Relaxed point defects in AgHg2GaSe4 (I-42m)

Each is one defect in a periodic cell, named by the atoms that it adds and removes. Nearby atoms may have rearranged, and its site needn't be the most stable one. Unless it was free, the lattice is the bulk crystal's, which may come from another functional.

Ag in place of one Se atom (Ag7Ga6Hg12Se23, charge -3), relaxed in r2SCAN:
48
Lattice="3.048 -9.144 -5.847 3.048 9.144 -5.847 9.144 -3.048 5.847" pbc="T T T"
Hg 6.942 1.016 -9.221
Hg 6.112 -2.83 -8.869
Se 10.614 -1.271 -7.513
Se 7.476 -4.576 -7.247
Se 4.929 4.346 -7.223
Se 4.627 -1.42 -7.147
Ag 6.89 2.533 -6.845
Ag 9.176 -2.891 -5.995
Ga 12.015 -0.061 -5.982
Ga 6.089 -5.994 -5.855
Ga 6.109 0.325 -5.923
Ag 3.137 -3.183 -5.819
Ag 3.053 3.121 -5.778
Ga 6.067 5.944 -5.843
Se 7.504 -7.515 -4.629
Se 10.787 -4.571 -4.632
Se 7.464 -1.384 -4.581
Se 13.508 -1.267 -4.592
Se 4.821 7.485 -4.557
Se 10.722 1.405 -4.458
Se 7.535 4.517 -4.458
Se 4.565 -4.866 -4.387
Se 4.402 1.322 -4.318
Hg 6.022 -3.092 -3.163
Hg 9.158 -6.08 -3.14
Hg 12.363 -3.019 -3.016
Hg 9.083 -0.127 -2.922
Hg 5.918 2.927 -2.906
Hg 9.104 6.012 -2.788
Hg 2.893 -0.076 -2.653
Hg 6.329 -7.763 -1.898
Se 7.841 -4.346 -1.464
Se 10.656 4.298 -1.458
Se 10.458 -7.658 -1.373
Se 4.489 -1.768 -1.332
Se 10.653 -1.603 -1.341
Se 7.69 1.586 -1.349
Se 1.488 1.702 -1.268
Ga 9.134 3.051 -0.055
Ga 9.22 -3.029 -0.004
Ag 6.064 -0.082 -0.005
Ag 12.033 5.996 0.008
Ag 6.349 -5.861 0.09
Se 10.6 -4.523 1.358
Se 7.712 -1.701 1.365
Se 10.519 1.669 1.37
Hg 9.46 -6.452 2.864
Hg 9.045 0.035 2.92

Ag in place of one Se atom (Ag7Ga6Hg12Se23, charge -2, atomic moments summing to 0.7 μB), loosely relaxed in r2SCAN:
48
Lattice="3.048 -9.144 -5.847 3.048 9.144 -5.847 9.144 -3.048 5.847" pbc="T T T"
Ag 6.084 -0.028 -11.514
Hg 6.081 -2.92 -8.919
Hg 6.627 0.636 -8.753
Se 10.647 -1.248 -7.484
Se 4.964 4.444 -7.309
Se 7.476 -4.594 -7.245
Se 4.503 -1.546 -7.161
Ag 6.839 2.537 -6.738
Ag 9.185 -2.897 -6.038
Ga 12.087 -0.073 -5.965
Ga 5.971 0.124 -5.977
Ga 6.08 6.008 -5.883
Ga 6.117 -6.025 -5.832
Ag 3.123 -3.308 -5.733
Se 10.761 -4.595 -4.651
Se 7.505 -7.56 -4.589
Se 7.451 -1.367 -4.641
Se 13.571 -1.254 -4.513
Se 10.756 1.425 -4.507
Se 7.553 4.572 -4.496
Se 4.874 7.506 -4.458
Se 4.494 1.407 -4.446
Se 4.585 -4.957 -4.329
Hg 5.966 -3.08 -3.179
Hg 9.141 -6.082 -3.119
Hg 12.269 -3.023 -3.047
Hg 9.099 -0.069 -2.991
Hg 12.343 2.844 -2.908
Hg 5.986 2.992 -2.899
Hg 2.938 -0.061 -2.793
Hg 9.136 6.069 -2.808
Hg 6.255 -7.712 -1.979
Se 7.842 -4.311 -1.504
Se 10.483 -7.673 -1.382
Se 4.513 -1.687 -1.355
Se 10.639 -1.573 -1.379
Se 7.715 1.603 -1.379
Se 10.685 4.417 -1.365
Se 1.571 1.658 -1.291
Ag 12.23 0.146 -0.075
Ga 9.151 3.06 -0.061
Ag 6.344 -5.844 0.03
Ga 9.24 -3.022 -0.025
Ag 6.112 -0.048 0.004
Se 10.605 -4.537 1.323
Se 7.741 -1.685 1.345
Se 10.515 1.622 1.329
Hg 9.073 -0.005 2.961

Ag in place of one Ga atom (Ag7Ga5Hg12Se24, charge -2), loosely relaxed in r2SCAN:
48
Lattice="3.048 -9.144 -5.847 3.048 9.144 -5.847 9.144 -3.048 5.847" pbc="T T T"
Hg 5.974 -3.01 -8.808
Se 4.539 -1.544 -7.257
Se 7.635 1.517 -7.254
Se 7.479 -4.584 -7.189
Se 10.749 -1.401 -7.249
Se 4.719 4.658 -7.219
Ga 6.08 -6.016 -5.853
Ag 9.19 -3.03 -5.864
Ag 6.087 -0.025 -5.859
Ag 15.178 -3.093 -5.763
Ga 12.151 -0.018 -5.841
Ag 3.097 3.112 -5.834
Ga 6.11 6.083 -5.834
Se 7.566 -7.501 -4.624
Se 10.741 -4.705 -4.565
Se 4.684 -4.57 -4.521
Se 13.585 -1.395 -4.473
Se 10.739 1.391 -4.471
Se 7.504 4.639 -4.47
Se 4.691 7.499 -4.486
Se 7.636 -1.536 -4.437
Se 4.571 1.511 -4.428
Hg 6.074 -9.011 -2.986
Hg 3.193 -6.118 -2.963
Hg 9.101 -6.083 -2.961
Hg 12.212 -3.145 -2.95
Hg 6.219 -3.028 -2.885
Hg 9.159 -0.167 -2.883
Hg 3.066 0.135 -2.858
Hg 5.965 3.028 -2.881
Hg 12.195 2.998 -2.924
Hg 9.121 6.09 -2.935
Se 10.508 -7.748 -1.37
Se 4.463 -1.65 -1.351
Se 7.744 1.62 -1.415
Se 7.782 -4.508 -1.265
Se 10.67 -1.66 -1.279
Se 10.567 4.459 -1.349
Se 1.548 1.643 -1.233
Ag 12.08 -6.118 -0.056
Ag 6.152 -0.041 -0.097
Ag 6.103 -6.081 0.013
Ga 9.228 -3.068 0.041
Ga 9.121 3.02 -0.033
Se 7.738 -1.648 1.338
Se 10.524 1.58 1.298
Se 10.603 -4.475 1.438
Hg 9.149 -0.016 2.941

Ag in place of one Ga atom (Ag7Ga5Hg12Se24, charge -1, atomic moments summing to 0.8 μB), relaxed in r2SCAN:
48
Lattice="3.048 -9.144 -5.847 3.048 9.144 -5.847 9.144 -3.048 5.847" pbc="T T T"
Hg 5.989 -2.997 -8.82
Se 4.526 -1.548 -7.26
Se 7.648 1.513 -7.259
Se 7.485 -4.582 -7.199
Se 10.741 -1.406 -7.248
Se 4.71 4.64 -7.211
Ga 6.089 -6.023 -5.858
Ag 9.172 -3.018 -5.863
Ag 6.09 -0.027 -5.883
Ga 12.15 -0.019 -5.851
Ag 15.18 -3.085 -5.764
Ag 3.107 3.084 -5.822
Ga 6.107 6.075 -5.834
Se 7.572 -7.501 -4.624
Se 10.731 -4.695 -4.559
Se 4.689 -4.578 -4.521
Se 13.588 -1.392 -4.475
Se 10.744 1.399 -4.477
Se 7.51 4.631 -4.48
Se 4.692 7.504 -4.496
Se 7.613 -1.501 -4.423
Se 4.588 1.467 -4.411
Hg 6.089 -9.019 -3
Hg 3.183 -6.112 -2.963
Hg 9.107 -6.101 -2.957
Hg 12.21 -3.127 -2.964
Hg 6.196 -3.035 -2.873
Hg 9.176 -0.128 -2.88
Hg 5.985 3.04 -2.887
Hg 12.192 3.005 -2.92
Hg 9.122 6.079 -2.934
Hg 3.04 0.112 -2.837
Se 10.516 -7.742 -1.361
Se 7.738 1.618 -1.407
Se 7.777 -4.497 -1.286
Se 10.665 -1.656 -1.285
Se 4.462 -1.649 -1.348
Se 10.571 4.462 -1.343
Se 1.551 1.645 -1.241
Ag 6.151 -0.043 -0.087
Ag 6.118 -6.084 0.008
Ag 12.091 -6.122 -0.031
Ga 9.209 -3.06 0.044
Ga 9.125 3.023 -0.035
Se 7.727 -1.643 1.344
Se 10.532 1.575 1.306
Se 10.597 -4.476 1.427
Hg 9.138 -0.017 2.943

Hg in place of one Se atom (Ag6Ga6Hg13Se23, charge +2), relaxed in r2SCAN:
48
Lattice="3.048 -9.144 -5.847 3.048 9.144 -5.847 9.144 -3.048 5.847" pbc="T T T"
Hg 6.121 -3.096 -8.793
Se 7.524 -4.692 -7.216
Se 4.651 -1.455 -7.232
Se 10.738 -1.477 -7.179
Hg 7.547 1.485 -7.157
Se 4.629 4.648 -7.181
Ga 6.089 -6.114 -5.896
Ag 9.104 -3.101 -5.869
Ag 3.049 -3.084 -5.824
Ga 5.851 -0.224 -5.611
Se 7.59 -7.441 -4.53
Se 4.765 -4.623 -4.512
Se 10.782 -4.639 -4.529
Se 7.555 -1.43 -4.505
Se 13.593 -1.447 -4.517
Se 4.637 1.437 -4.462
Se 10.728 1.365 -4.516
Se 7.487 4.631 -4.536
Se 4.67 7.516 -4.523
Hg 6.459 -9.35 -3.232
Hg 2.826 -5.761 -3.233
Hg 9.258 -6.074 -2.908
Hg 12.124 -3.024 -2.899
Hg 2.934 -0.014 -2.899
Hg 9.12 0.01 -2.851
Hg 6.137 3.019 -2.881
Hg 12.125 3.046 -2.945
Hg 9.155 6.03 -2.938
Hg 6.112 -2.996 -2.84
Se 7.783 -4.445 -1.396
Se 10.585 -7.737 -1.343
Se 4.455 -1.588 -1.346
Se 10.571 -1.604 -1.314
Se 1.577 1.629 -1.339
Se 7.722 1.622 -1.303
Se 10.592 4.478 -1.328
Ag 12.189 -12.186 0.004
Ga 9.133 -9.148 -0.04
Ga 3.05 -3.056 -0.045
Ga 9.157 -3.039 0.023
Ag 6.1 -0.011 0.007
Ag 12.163 -0.01 0.021
Ga 9.166 3.057 0.015
Ag 6.334 -5.885 0.198
Se 10.561 -4.515 1.334
Se 7.69 -1.645 1.343
Se 10.571 1.615 1.351
Hg 9.12 -0.014 2.88

Hg in place of one Se atom (Ag6Ga6Hg13Se23, charge -2), relaxed in r2SCAN:
48
Lattice="3.048 -9.144 -5.847 3.048 9.144 -5.847 9.144 -3.048 5.847" pbc="T T T"
Hg 6.034 -2.969 -8.793
Se 10.519 -1.144 -7.467
Se 7.575 -4.578 -7.29
Se 5.009 4.364 -7.291
Se 4.642 -1.383 -7.184
Hg 7.875 1.484 -6.476
Ag 9.246 -2.895 -5.973
Ga 12.035 -0.028 -5.972
Ga 6.171 -5.961 -5.923
Ag 3.166 3.115 -5.884
Ga 6.12 5.94 -5.825
Ga 6.018 -0.023 -5.648
Se 7.595 -7.466 -4.686
Se 4.654 -4.601 -4.618
Se 10.777 -4.613 -4.604
Se 13.489 -1.413 -4.625
Se 4.667 7.435 -4.593
Se 10.727 1.379 -4.461
Se 7.429 -1.635 -4.435
Se 4.457 1.323 -4.352
Se 7.579 4.587 -4.424
Hg 5.484 -8.527 -3.299
Hg 3.466 -6.62 -3.126
Hg 9.235 -6.143 -3.062
Hg 9.061 -0.151 -2.971
Hg 6.028 2.93 -2.956
Hg 12.187 -2.985 -2.936
Hg 5.953 -3.174 -2.821
Hg 12.339 2.756 -2.813
Hg 2.858 -0.053 -2.704
Hg 9.011 6.169 -2.736
Se 10.591 4.413 -1.457
Se 10.519 -7.708 -1.354
Se 7.89 -4.42 -1.438
Se 7.735 1.592 -1.375
Se 4.454 -1.672 -1.253
Se 10.609 -1.569 -1.289
Se 1.536 1.726 -1.243
Ag 12.107 -6.02 -0.054
Ga 9.15 3.074 -0.069
Ag 6.192 -0.082 -0.017
Ag 12.106 6.042 0.004
Ga 9.199 -3.02 0.052
Ag 6.523 -5.742 0.229
Se 10.58 1.64 1.278
Se 10.519 -4.521 1.432
Se 7.714 -1.68 1.424
Hg 9.142 0.06 2.89

Hg in place of one Se atom (Ag6Ga6Hg13Se23, charge -1, atomic moments summing to 0.6 μB), relaxed in r2SCAN:
48
Lattice="3.048 -9.144 -5.847 3.048 9.144 -5.847 9.144 -3.048 5.847" pbc="T T T"
Hg 6.04 -2.983 -8.786
Se 10.534 -1.14 -7.47
Se 7.593 -4.575 -7.29
Se 4.967 4.388 -7.342
Se 4.673 -1.364 -7.177
Hg 7.743 1.529 -6.471
Ag 9.263 -2.907 -5.999
Ga 6.187 -5.965 -5.939
Ag 3.163 3.124 -5.895
Ga 6.094 5.961 -5.877
Ag 15.185 -3.085 -5.831
Ga 6.002 -0.082 -5.566
Se 7.582 -7.477 -4.677
Se 4.683 -4.584 -4.638
Se 10.78 -4.614 -4.593
Se 13.507 -1.415 -4.617
Se 4.664 7.428 -4.591
Se 10.735 1.337 -4.461
Se 7.538 4.605 -4.459
Se 7.473 -1.636 -4.413
Se 4.466 1.335 -4.348
Hg 5.465 -8.54 -3.31
Hg 3.486 -6.576 -3.188
Hg 9.211 -6.147 -3.062
Hg 12.179 -2.997 -2.936
Hg 9.066 -0.146 -2.913
Hg 6.046 2.932 -2.943
Hg 5.971 -3.178 -2.809
Hg 12.299 2.791 -2.823
Hg 8.996 6.156 -2.761
Hg 2.852 -0.063 -2.721
Se 10.543 -7.696 -1.364
Se 7.864 -4.454 -1.413
Se 7.743 1.605 -1.359
Se 10.599 4.433 -1.449
Se 4.458 -1.657 -1.271
Se 10.617 -1.593 -1.271
Se 1.555 1.725 -1.267
Ga 9.023 -9.167 -0.142
Ag 12.128 -6.014 -0.046
Ag 6.189 -0.071 -0.01
Ga 9.17 3.078 -0.05
Ga 9.184 -3.036 0.05
Ag 6.514 -5.768 0.31
Se 10.587 1.631 1.292
Se 10.517 -4.53 1.422
Se 7.703 -1.687 1.409
Hg 9.13 0.036 2.879

Hg in place of one Ag atom (Ag5Ga6Hg13Se24, charge +1), relaxed in r2SCAN:
48
Lattice="3.048 -9.144 -5.847 3.048 9.144 -5.847 9.144 -3.048 5.847" pbc="T T T"
Hg 6.055 -3.078 -8.726
Se 7.516 -4.694 -7.19
Se 4.676 -1.425 -7.175
Se 10.753 -1.444 -7.187
Se 7.527 1.43 -7.165
Se 4.668 4.658 -7.185
Ag 9.116 -3.058 -5.86
Ag 3.054 -3.046 -5.857
Ag 3.051 3.034 -5.853
Ga 6.102 -6.096 -5.81
Ga 6.099 0.002 -5.825
Ag 9.141 3.054 -5.841
Se 7.537 -7.54 -4.511
Se 4.664 -4.665 -4.504
Se 10.752 -4.672 -4.516
Se 7.522 -1.436 -4.501
Se 13.599 -1.423 -4.456
Se 4.662 1.424 -4.497
Se 10.766 1.404 -4.518
Se 7.501 4.672 -4.507
Se 4.675 7.517 -4.461
Hg 3.066 -0.07 -2.962
Hg 6.122 -9.09 -2.887
Hg 3.101 -6.076 -2.894
Hg 9.124 -6.088 -2.918
Hg 6.107 -3.052 -2.918
Hg 12.143 -3.114 -2.881
Hg 9.135 -0.011 -2.93
Hg 6.099 3.027 -2.923
Se 1.637 1.637 -1.391
Se 10.564 4.463 -1.4
Se 10.572 -7.708 -1.338
Se 7.711 -4.48 -1.333
Se 4.487 -1.614 -1.333
Se 10.576 -1.614 -1.343
Se 7.748 1.639 -1.347
Ga 9.141 -9.147 -0.029
Ga 3.05 -3.042 -0.022
Ga 9.146 -3.044 -0.013
Ag 6.122 0.014 -0.026
Ga 9.156 3.053 0.028
Se 10.56 -4.488 1.325
Se 7.717 -1.622 1.325
Se 10.586 1.613 1.339
Hg 9.188 -6.153 2.878
Hg 6.056 -3 2.87
Hg 9.085 0.039 2.888
Hg 9.137 -3.038 5.826

Hg in place of one Ga atom (Ag6Ga5Hg13Se24, charge -1), loosely relaxed in r2SCAN:
48
Lattice="3.048 -9.144 -5.847 3.048 9.144 -5.847 9.144 -3.048 5.847" pbc="T T T"
Hg 6.035 -3.049 -8.825
Se 4.512 -1.578 -7.304
Se 7.672 1.561 -7.3
Se 7.49 -4.612 -7.192
Se 10.753 -1.412 -7.24
Se 4.705 4.666 -7.22
Ag 9.194 -3.057 -5.901
Ag 3.07 3.12 -5.871
Ga 6.087 -6.042 -5.848
Ag 15.195 -3.081 -5.797
Hg 6.09 -0.016 -5.849
Ga 12.154 -0.011 -5.847
Ga 6.108 6.076 -5.835
Se 7.562 -7.506 -4.596
Se 10.736 -4.7 -4.548
Se 4.685 -4.595 -4.519
Se 13.587 -1.411 -4.495
Se 10.746 1.403 -4.479
Se 7.514 4.648 -4.474
Se 4.683 7.503 -4.504
Se 7.675 -1.575 -4.391
Se 4.526 1.552 -4.379
Hg 6.104 -9.075 -2.996
Hg 3.116 -6.098 -2.982
Hg 12.178 -3.099 -2.966
Hg 9.108 -6.092 -2.948
Hg 6.154 -3.055 -2.872
Hg 9.174 -0.087 -2.87
Hg 6.041 3.045 -2.872
Hg 12.182 3.023 -2.921
Hg 3.036 0.062 -2.846
Se 10.518 -7.746 -1.366
Se 7.738 1.616 -1.379
Se 7.776 -4.493 -1.288
Se 4.472 -1.642 -1.332
Se 10.651 -1.65 -1.293
Se 1.566 1.64 -1.258
Se 10.563 4.463 -1.341
Ag 6.141 -0.033 -0.058
Ag 6.127 -6.057 0.03
Ag 12.086 -6.138 -0.019
Ga 9.206 -3.057 0.033
Ga 9.125 3.032 -0.012
Se 7.738 -1.638 1.341
Se 10.529 1.585 1.309
Se 10.594 -4.476 1.411
Hg 6.092 -3.05 2.912
Hg 9.148 -0.015 2.941

Ga in place of one Se atom (Ag6Ga7Hg12Se23, charge +1), loosely relaxed in r2SCAN:
48
Lattice="3.048 -9.144 -5.847 3.048 9.144 -5.847 9.144 -3.048 5.847" pbc="T T T"
Hg 6.146 -2.909 -8.962
Se 10.7 -1.347 -7.437
Se 7.499 -4.587 -7.273
Se 4.673 -1.436 -7.198
Se 4.634 4.589 -7.221
Ga 7.607 1.34 -6.66
Ag 9.185 -2.964 -6.006
Ga 6.17 -6.076 -5.937
Ag 3.079 -3.105 -5.858
Ga 6.069 6.036 -5.86
Ag 3.186 8.905 -5.688
Ga 5.843 -0.003 -5.636
Se 7.669 -7.514 -4.69
Se 10.799 -4.562 -4.609
Se 13.618 -1.505 -4.593
Se 7.503 4.446 -4.638
Se 4.824 -4.612 -4.526
Se 7.469 -1.478 -4.545
Se 10.711 1.261 -4.543
Se 4.428 1.385 -4.316
Se 4.977 7.545 -4.349
Hg 2.786 -5.716 -3.391
Hg 9.298 -6.096 -3.091
Hg 12.073 2.999 -2.973
Hg 9.06 5.965 -2.981
Hg 12.189 -3.048 -2.875
Hg 9.015 -0.115 -2.875
Hg 6.005 2.986 -2.872
Hg 6.161 -3.032 -2.787
Hg 2.8 -0.065 -2.755
Hg 6.285 -8.188 -2.594
Se 10.549 -7.715 -1.362
Se 7.859 -4.505 -1.404
Se 4.432 -1.671 -1.346
Se 10.58 -1.613 -1.325
Se 7.703 1.609 -1.341
Se 10.591 4.474 -1.346
Se 1.523 1.64 -1.216
Ga 9.117 -9.252 -0.135
Ag 6.186 -0.171 -0.058
Ag 6.307 -6.075 0
Ga 9.194 -3.072 0.024
Ag 12.147 0.007 0.043
Ga 9.146 3.044 -0.018
Se 10.567 -4.571 1.347
Se 7.74 -1.713 1.383
Se 10.542 1.643 1.37
Hg 9.135 -0.02 2.933

Ga in place of one Se atom (Ag6Ga7Hg12Se23, charge +3), relaxed in r2SCAN:
48
Lattice="3.048 -9.144 -5.847 3.048 9.144 -5.847 9.144 -3.048 5.847" pbc="T T T"
Ag 6.038 -0.049 -11.438
Hg 6.162 -3.335 -8.802
Ga 6.527 0.457 -8.697
Se 4.746 -1.341 -7.388
Se 7.582 -4.766 -7.197
Se 10.748 -1.501 -7.171
Se 4.653 4.634 -7.19
Ga 6.064 -6.112 -5.898
Ag 9.087 -3.096 -5.883
Ag 3.078 -2.986 -5.901
Ag 3.053 3.067 -5.83
Ga 5.67 -0.383 -5.416
Se 10.769 -4.657 -4.568
Se 4.81 -4.5 -4.588
Se 7.585 -7.405 -4.527
Se 7.565 -1.41 -4.523
Se 13.532 -1.375 -4.463
Se 10.743 1.391 -4.504
Se 7.492 4.634 -4.512
Se 4.705 7.442 -4.47
Se 4.592 1.428 -4.427
Hg 6.589 -9.366 -3.255
Hg 2.872 -5.579 -3.333
Hg 9.272 -6.079 -2.9
Hg 11.877 -2.968 -2.93
Hg 9.098 0.082 -2.872
Hg 6.208 2.952 -2.911
Hg 9.181 6.004 -2.919
Hg 6.167 -2.972 -2.783
Hg 2.856 0.021 -2.819
Se 7.819 -4.438 -1.391
Se 10.605 -7.719 -1.339
Se 4.458 -1.57 -1.348
Se 10.541 -1.523 -1.278
Se 7.721 1.61 -1.255
Se 10.648 4.488 -1.314
Se 1.495 1.603 -1.23
Ga 9.09 -9.098 -0.091
Ga 3.104 -3.094 -0.09
Ga 9.16 -3.018 0.027
Ga 9.202 3.07 -0.006
Ag 6.074 -0.015 0.058
Ag 6.456 -5.752 0.342
Se 10.597 -4.482 1.317
Se 10.539 1.577 1.346
Se 7.679 -1.651 1.352
Hg 9.134 -6.084 2.892
Hg 9.106 -0.064 2.907

Ga in place of one Se atom (Ag6Ga7Hg12Se23, charge -1), loosely relaxed in r2SCAN:
48
Lattice="3.048 -9.144 -5.847 3.048 9.144 -5.847 9.144 -3.048 5.847" pbc="T T T"
Ag 6.061 -0.049 -11.545
Hg 6.106 -2.895 -8.883
Se 7.508 -4.598 -7.264
Se 10.835 -1.532 -7.3
Se 4.672 -1.41 -7.165
Se 4.588 4.747 -7.241
Ga 7.5 1.39 -7.044
Ga 6.11 -6.035 -5.911
Ag 9.134 -2.98 -5.889
Ga 12.211 -0.136 -5.916
Ag 3.095 3.083 -5.857
Ga 5.957 6.143 -5.856
Ga 6.095 -0.005 -5.703
Se 7.599 -7.498 -4.684
Se 4.623 -4.608 -4.662
Se 10.673 1.276 -4.589
Se 7.41 4.547 -4.615
Se 10.796 -4.615 -4.54
Se 7.454 -1.562 -4.405
Se 13.712 -1.275 -4.435
Se 4.527 1.351 -4.419
Se 4.832 7.659 -4.375
Hg 9.171 -6.114 -3.056
Hg 12.351 -3.016 -3.019
Hg 12.055 2.962 -3.012
Hg 9.109 5.942 -3.048
Hg 5.992 -3.212 -2.894
Hg 9.094 -0.16 -2.883
Hg 5.981 2.97 -2.899
Hg 2.928 -0.042 -2.817
Hg 3.424 -6.05 -2.653
Hg 6.286 -8.646 -2.592
Se 10.515 -7.74 -1.394
Se 7.783 -4.502 -1.376
Se 7.749 1.625 -1.392
Se 4.446 -1.676 -1.339
Se 10.647 -1.65 -1.342
Se 1.556 1.633 -1.288
Se 10.589 4.48 -1.347
Ag 12.081 -6.05 -0.094
Ag 6.146 -0.07 -0.1
Ga 9.18 -3.039 -0.022
Ga 9.145 3.062 -0.021
Ag 6.2 -6.044 0.076
Se 7.72 -1.659 1.321
Se 10.567 1.641 1.34
Se 10.515 -4.504 1.36
Hg 9.15 -0.002 2.908

Ga in place of one Se atom (Ag6Ga7Hg12Se23, charge -3), loosely relaxed in r2SCAN:
48
Lattice="3.048 -9.144 -5.847 3.048 9.144 -5.847 9.144 -3.048 5.847" pbc="T T T"
Hg 6.069 -2.908 -8.83
Hg 8.929 0.303 -8.519
Se 7.524 -4.645 -7.314
Se 10.771 -1.495 -7.266
Se 4.683 4.619 -7.254
Se 4.633 -1.405 -7.17
Ga 7.603 1.594 -6.861
Ga 6.124 -6.05 -5.944
Ag 9.107 -3.013 -5.89
Ga 12.166 -0.134 -5.9
Ga 5.971 6.041 -5.851
Ag 15.161 -3.113 -5.754
Ga 6.12 0.062 -5.797
Ag 3.091 3.079 -5.843
Se 4.631 -4.581 -4.755
Se 7.508 -7.548 -4.668
Se 10.716 1.361 -4.579
Se 7.507 4.595 -4.572
Se 10.779 -4.653 -4.55
Se 13.677 -1.332 -4.476
Se 4.737 7.566 -4.48
Se 7.419 -1.553 -4.446
Se 4.499 1.315 -4.42
Hg 9.126 -6.181 -3.11
Hg 12.29 -3 -2.994
Hg 9.122 -0.116 -3.016
Hg 6.04 2.976 -3.025
Hg 9.086 6.02 -2.952
Hg 5.942 -3.19 -2.93
Hg 12.122 2.882 -2.898
Hg 3.517 -6.254 -2.849
Hg 2.904 -0.088 -2.83
Se 7.793 -4.486 -1.451
Se 10.48 -7.772 -1.422
Se 10.609 -1.617 -1.362
Se 7.737 1.601 -1.42
Se 10.566 4.439 -1.357
Se 4.426 -1.701 -1.326
Se 1.539 1.62 -1.304
Ag 12.013 -6.037 -0.167
Ga 9.16 -3.047 -0.054
Ag 6.116 -0.049 -0.093
Ag 6.241 -6.001 -0.034
Ga 9.123 3.031 -0.041
Se 7.699 -1.673 1.298
Se 10.551 1.634 1.331
Se 10.468 -4.525 1.351
Hg 9.131 -0.023 2.882

Ga in place of one Se atom (Ag6Ga7Hg12Se23, charge -2, atomic moments summing to 0.6 μB), loosely relaxed in r2SCAN:
48
Lattice="3.048 -9.144 -5.847 3.048 9.144 -5.847 9.144 -3.048 5.847" pbc="T T T"
Ag 6.062 -0.059 -11.548
Hg 6.097 -2.885 -8.862
Se 7.512 -4.61 -7.278
Se 10.805 -1.509 -7.287
Se 4.646 -1.426 -7.154
Se 4.612 4.727 -7.222
Ga 7.559 1.482 -6.952
Ga 6.12 -6.036 -5.91
Ag 9.123 -2.984 -5.887
Ga 12.188 -0.137 -5.904
Ga 6.119 0.013 -5.757
Ag 3.1 3.075 -5.844
Ga 5.963 6.116 -5.825
Se 7.606 -7.497 -4.689
Se 4.63 -4.612 -4.668
Se 10.703 1.322 -4.577
Se 7.457 4.579 -4.585
Se 10.801 -4.616 -4.54
Se 13.703 -1.296 -4.456
Se 7.445 -1.557 -4.409
Se 4.536 1.335 -4.421
Se 4.816 7.648 -4.382
Hg 9.171 -6.111 -3.058
Hg 12.348 -3.005 -2.997
Hg 12.075 2.949 -2.966
Hg 9.095 5.975 -3.001
Hg 5.982 -3.199 -2.895
Hg 9.122 -0.126 -2.938
Hg 6.009 2.989 -2.945
Hg 2.934 -0.049 -2.822
Hg 3.413 -6.133 -2.689
Hg 6.169 -8.658 -2.638
Se 10.503 -7.756 -1.399
Se 7.791 -4.495 -1.383
Se 7.752 1.622 -1.4
Se 4.439 -1.682 -1.322
Se 10.637 -1.637 -1.347
Se 1.56 1.629 -1.283
Se 10.585 4.477 -1.334
Ag 12.064 -6.068 -0.106
Ag 6.152 -0.076 -0.097
Ag 6.185 -6.049 -0.003
Ga 9.185 -3.043 -0.023
Ga 9.141 3.054 -0.022
Se 7.727 -1.666 1.326
Se 10.567 1.642 1.343
Se 10.512 -4.513 1.364
Hg 9.154 -0.005 2.911

Ga in place of one Ag atom (Ag5Ga7Hg12Se24, charge +2), relaxed in r2SCAN:
48
Lattice="3.048 -9.144 -5.847 3.048 9.144 -5.847 9.144 -3.048 5.847" pbc="T T T"
Hg 5.987 -3.076 -8.702
Se 7.419 -4.758 -7.202
Se 10.72 -1.469 -7.182
Se 4.668 4.652 -7.178
Se 4.666 -1.416 -7.145
Se 7.531 1.432 -7.081
Ag 9.036 -3.103 -5.895
Ag 3.065 3.008 -5.855
Ga 6.017 -6.154 -5.783
Ga 6.075 -0.003 -5.766
Ag 9.145 3.074 -5.758
Se 7.531 -7.562 -4.538
Se 4.631 -4.67 -4.494
Se 10.742 -4.663 -4.546
Se 13.743 -1.565 -4.542
Se 7.515 -1.456 -4.484
Se 10.843 1.367 -4.514
Se 7.457 4.748 -4.482
Se 4.533 7.656 -4.529
Se 4.647 1.435 -4.447
Hg 3.074 -0.108 -2.955
Hg 9.15 -0.018 -2.964
Hg 6.121 -9.022 -2.851
Hg 9.11 -6.084 -2.94
Hg 12.138 -3.163 -2.889
Hg 6.108 -3.075 -2.898
Hg 6.108 3.053 -2.905
Hg 3.156 -6.1 -2.848
Se 10.573 -7.725 -1.361
Se 10.605 -1.612 -1.381
Se 7.85 1.722 -1.391
Se 7.71 -4.507 -1.323
Se 4.505 -1.59 -1.314
Se 1.476 1.485 -1.307
Se 10.714 4.608 -1.317
Ga 9.179 -9.204 -0.064
Ga 9.172 -3.045 -0.058
Ag 6.191 0.1 -0.101
Ag 12.18 -6.108 -0.021
Ga 3.012 -2.986 -0.044
Ga 12.187 6.091 0.001
Ga 9.224 3.103 0.057
Se 7.721 -1.611 1.25
Se 10.574 -4.474 1.301
Se 10.601 1.59 1.338
Hg 6.071 -2.921 2.84
Hg 9.253 -6.148 2.857
Hg 9.034 0.018 2.853

Ga in place of one Hg atom (Ag6Ga7Hg11Se24, charge +1), relaxed in r2SCAN:
48
Lattice="3.048 -9.144 -5.847 3.048 9.144 -5.847 9.144 -3.048 5.847" pbc="T T T"
Ag 6.076 0.043 -11.593
Hg 6.104 -3.086 -8.78
Ga 6.105 3.039 -8.758
Se 7.403 1.481 -7.371
Se 4.796 4.583 -7.37
Se 4.667 -1.481 -7.162
Se 7.462 -4.672 -7.104
Se 10.818 -1.427 -7.144
Ag 9.147 -3.045 -5.863
Ga 6.018 0.054 -5.868
Ga 6.046 -6.156 -5.8
Ag 3.074 -3.113 -5.785
Se 7.489 -1.392 -4.575
Se 7.55 -7.519 -4.487
Se 10.808 -4.645 -4.523
Se 10.712 1.429 -4.546
Se 4.638 1.472 -4.494
Se 7.536 4.622 -4.487
Se 4.683 7.454 -4.538
Se 4.575 -4.798 -4.332
Se 13.708 -1.3 -4.331
Hg 6.18 -9.224 -2.991
Hg 9.181 -6.052 -2.925
Hg 6.113 -2.974 -2.902
Hg 3.012 0.012 -2.939
Hg 9.095 -0.015 -2.936
Hg 6.057 3.071 -2.856
Hg 9.167 6.074 -2.918
Hg 12.188 -3.104 -2.845
Se 10.61 -7.709 -1.36
Se 7.708 -4.469 -1.363
Se 10.563 -1.605 -1.36
Se 4.468 -1.594 -1.342
Se 1.585 1.597 -1.324
Se 7.733 1.64 -1.34
Se 10.632 4.491 -1.303
Ag 6.032 -6.123 -0.106
Ag 12.244 0.03 -0.11
Ga 9.191 -9.084 0.022
Ga 3.109 -3.104 -0.026
Ga 9.146 -3.046 -0.01
Ag 6.115 0.011 -0.012
Ga 9.184 3.046 0.004
Se 10.576 -4.488 1.323
Se 7.713 -1.631 1.335
Se 10.615 1.59 1.308
Hg 9.065 -6.076 2.851
Hg 9.164 -0.013 2.883
